Relaxed structures from a DFT study of the reaction O-H* + O-Zr(C5H5)(NMe2)2* → (O)2Zr(C5H5)(NMe2)* + HNMe2 (later ligand exchange; following O-H* + ZrCp(NMe2)3 → O-Zr(C5H5)(NMe2)2* + HNMe2; the grafted Zr is bonded to one O of the surface) on amorphous SiO2 with 4.1 OH per nm²

They can include metastable forms and reference structures, such as a clean host or a free molecule. Learned potentials proposed many of the starting structures, and made any amorphous part.

A slab (C7H21NO60Si29Zr), relaxed in r2SCAN+rVV10 with the first 34 atoms held:
119
Lattice="12.0481 0 0 -0.1842 12.0409 0 0 0 27.5" pbc="T T F"
H 6.495 8.504 6
H 1.397 2.37 6.221
H 5.891 4.253 6.189
H 11.44 11.547 6.236
O 0.269 11.59 6.618
O 0.771 2.226 6.933
O 8.161 3.645 7.092
H 10.634 4.226 7.212
Si 6.606 3.958 7.436
Si 6.571 8.685 7.449
Si 0.771 0.764 7.654
O 7.192 10.182 7.744
H 2.94 4.14 7.884
Si 9.444 3.98 8.027
O 5.941 2.668 8.148
O 7.549 7.546 8.092
O 5.076 8.57 8.086
O 2.237 0.405 8.21
O 6.488 5.182 8.481
O 9.145 0.083 8.704
O 11.695 0.874 8.784
O 9.067 5.368 8.81
O 3.884 10.753 8.875
O 9.703 2.679 8.951
Si 7.654 6.183 8.968
Si 7.948 10.878 9
Si 3.326 0.06 9.346
Si 10.2 1.178 9.301
Si 4.285 9.267 9.312
O 8.806 9.659 9.647
O 2.968 8.441 9.835
O 6.863 11.426 10.101
O 5.329 9.28 10.562
O 2.308 11.819 10.685
Si 3.025 4.293 9.317
O 3.035 5.889 9.427
O 4.466 1.165 9.657
Si 5.36 2.514 9.664
O 4.386 3.749 9.989
O 1.813 3.567 10.113
O 7.324 6.413 10.538
Si 2.852 7.009 10.544
O 6.512 2.613 10.805
O 10.337 1.102 10.9
O 1.389 6.75 11.2
Si 9.169 9.492 11.24
O 11.716 3.3 11.47
Si 1.282 3.296 11.617
O 4.124 7.016 11.563
O 10.615 10.05 11.645
O 9.006 3.21 11.712
O 8.989 7.97 11.715
Si 7.077 11.503 11.709
Si 10.423 2.412 11.858
Si 4.954 8.388 11.904
Si 7.593 2.446 12
Si 7.655 7.079 11.968
Si 1.99 0.255 12.142
O 7.942 0.87 12.056
O 8.121 10.356 12.114
O 1.906 1.897 12.201
O 0.329 11.746 12.403
O 6.393 7.974 12.492
O 1.707 4.552 12.59
Si 1.161 6.098 12.671
O 5.818 11.341 12.715
O 3.961 9.239 12.845
Si 11.375 10.622 12.958
O 7.959 6.055 13.176
O 11.708 6.07 13.273
O 2.737 11.594 13.279
O 10.678 1.938 13.359
O 7.118 2.803 13.504
O 1.933 7.184 13.614
O 0.087 9.321 13.563
Si 3.341 10.235 13.958
O 10.437 11.397 14.062
H 2.307 2.842 14.415
Si 1.12 8.379 14.399
Si 5.91 11.303 14.367
Si 10.326 0.911 14.558
Si 8.284 6.454 14.732
H 8.013 10.598 14.676
Si 11.255 6.349 14.837
O 9.797 7.04 14.796
O 6.193 0.761 14.917
O 8.736 1.055 14.856
Si 7.334 1.903 14.867
O 2.263 9.427 14.877
O 7.11 10.321 14.87
O 4.542 10.672 14.932
H 7.116 8.382 15.093
O 0.227 7.502 15.447
O 7.211 7.457 15.368
C 2.216 3.004 15.477
O 11.221 4.95 15.642
H 2.245 5.229 15.649
O 8.304 5.103 15.652
O 11.192 1.445 15.792
H 9.22 4.876 15.885
H 7.412 3.752 16.058
C 2.187 4.262 16.128
O 7.168 2.811 16.171
H 2.106 0.933 16.284
C 2.128 1.997 16.466
Zr 11.973 3.203 16.48
H 9.548 3.017 17.068
C 2.06 4.033 17.514
C 2.023 2.628 17.723
C 9.79 3.21 18.126
N 11.223 3.332 18.34
H 1.991 4.793 18.277
H 9.246 4.119 18.416
H 1.926 2.126 18.673
H 9.365 2.353 18.664
C 11.559 3.501 19.73
H 0.584 3.626 19.855
H 11.063 4.386 20.151
H 11.242 2.634 20.325

A slab (C7H21NO60Si29Zr), relaxed in r2SCAN+rVV10 with the first 34 atoms held:
119
Lattice="12.0481 0 0 -0.1842 12.0409 0 0 0 27.5" pbc="T T F"
H 6.495 8.504 6
H 1.397 2.37 6.221
H 5.891 4.253 6.189
H 11.44 11.547 6.236
O 0.269 11.59 6.618
O 0.771 2.226 6.933
O 8.161 3.645 7.092
H 10.634 4.226 7.212
Si 6.606 3.958 7.436
Si 6.571 8.685 7.449
Si 0.771 0.764 7.654
O 7.192 10.182 7.744
H 2.94 4.14 7.884
Si 9.444 3.98 8.027
O 5.941 2.668 8.148
O 7.549 7.546 8.092
O 5.076 8.57 8.086
O 2.237 0.405 8.21
O 6.488 5.182 8.481
O 9.145 0.083 8.704
O 11.695 0.874 8.784
O 9.067 5.368 8.81
O 3.884 10.753 8.875
O 9.703 2.679 8.951
Si 7.654 6.183 8.968
Si 7.948 10.878 9
Si 3.326 0.06 9.346
Si 10.2 1.178 9.301
Si 4.285 9.267 9.312
O 8.806 9.659 9.647
O 2.968 8.441 9.835
O 6.863 11.426 10.101
O 5.329 9.28 10.562
O 2.308 11.819 10.685
Si 3.007 4.297 9.332
O 2.994 5.892 9.472
O 4.471 1.166 9.661
Si 5.361 2.519 9.668
O 4.38 3.751 9.985
O 1.802 3.588 10.157
O 7.317 6.423 10.533
Si 2.844 7.024 10.584
O 6.525 2.633 10.808
O 10.353 1.096 10.9
Si 9.201 9.473 11.214
O 1.412 6.794 11.313
O 10.69 9.992 11.489
O 11.734 3.275 11.567
O 4.135 7.033 11.582
Si 1.303 3.312 11.676
O 9.001 7.961 11.713
Si 7.114 11.494 11.704
O 9.046 3.187 11.769
Si 10.453 2.361 11.916
Si 4.965 8.403 11.913
O 7.97 0.868 12.021
Si 7.615 2.44 11.995
Si 7.658 7.082 11.961
Si 2.015 0.286 12.14
O 8.186 10.366 12.105
O 1.961 1.918 12.22
O 0.337 11.791 12.36
O 6.412 7.997 12.494
O 1.711 4.569 12.649
O 5.879 11.342 12.741
Si 1.191 6.114 12.778
Si 11.452 10.563 12.793
O 3.982 9.265 12.857
O 7.94 6.034 13.151
O 0.283 9.31 13.311
O 2.771 11.628 13.267
O 10.699 1.81 13.401
O 11.735 6.119 13.397
O 7.137 2.749 13.516
O 1.979 7.166 13.751
O 10.404 11.192 13.881
Si 3.375 10.285 13.959
Si 1.184 8.464 14.366
Si 5.958 11.286 14.391
Si 10.325 0.658 14.474
H 8.017 10.416 14.523
Si 8.264 6.42 14.708
O 9.714 7.182 14.725
O 8.751 0.895 14.794
Si 7.419 1.828 14.846
Si 11.218 6.608 14.881
O 2.293 9.509 14.889
O 7.132 10.265 14.876
O 4.574 10.693 14.945
O 6.237 0.738 14.982
H 7.056 8.301 15.124
O 7.148 7.37 15.38
O 0.135 7.822 15.422
O 8.398 5.076 15.591
O 11.206 0.822 15.803
H 7.469 3.749 15.854
O 11.243 5.393 15.942
O 7.436 2.805 16.134
H 10.929 1.607 16.34
Zr 9.771 4.671 17.049
N 10.421 2.763 17.609
H 0.269 3.713 17.647
H 9.805 7.772 17.642
H 7.391 6.638 17.815
H 0.328 1.968 17.854
H 8.636 1.729 17.994
C 11.797 2.865 18.107
H 10.103 0.771 18.239
C 9.559 6.889 18.215
C 8.283 6.297 18.319
C 9.662 1.767 18.356
C 10.469 6.105 18.972
C 8.4 5.144 19.133
H 11.527 6.293 19.078
H 11.83 2.989 19.197
H 9.649 2 19.431
H 7.603 4.457 19.377
C 9.747 5.035 19.55
H 10.153 4.262 20.183
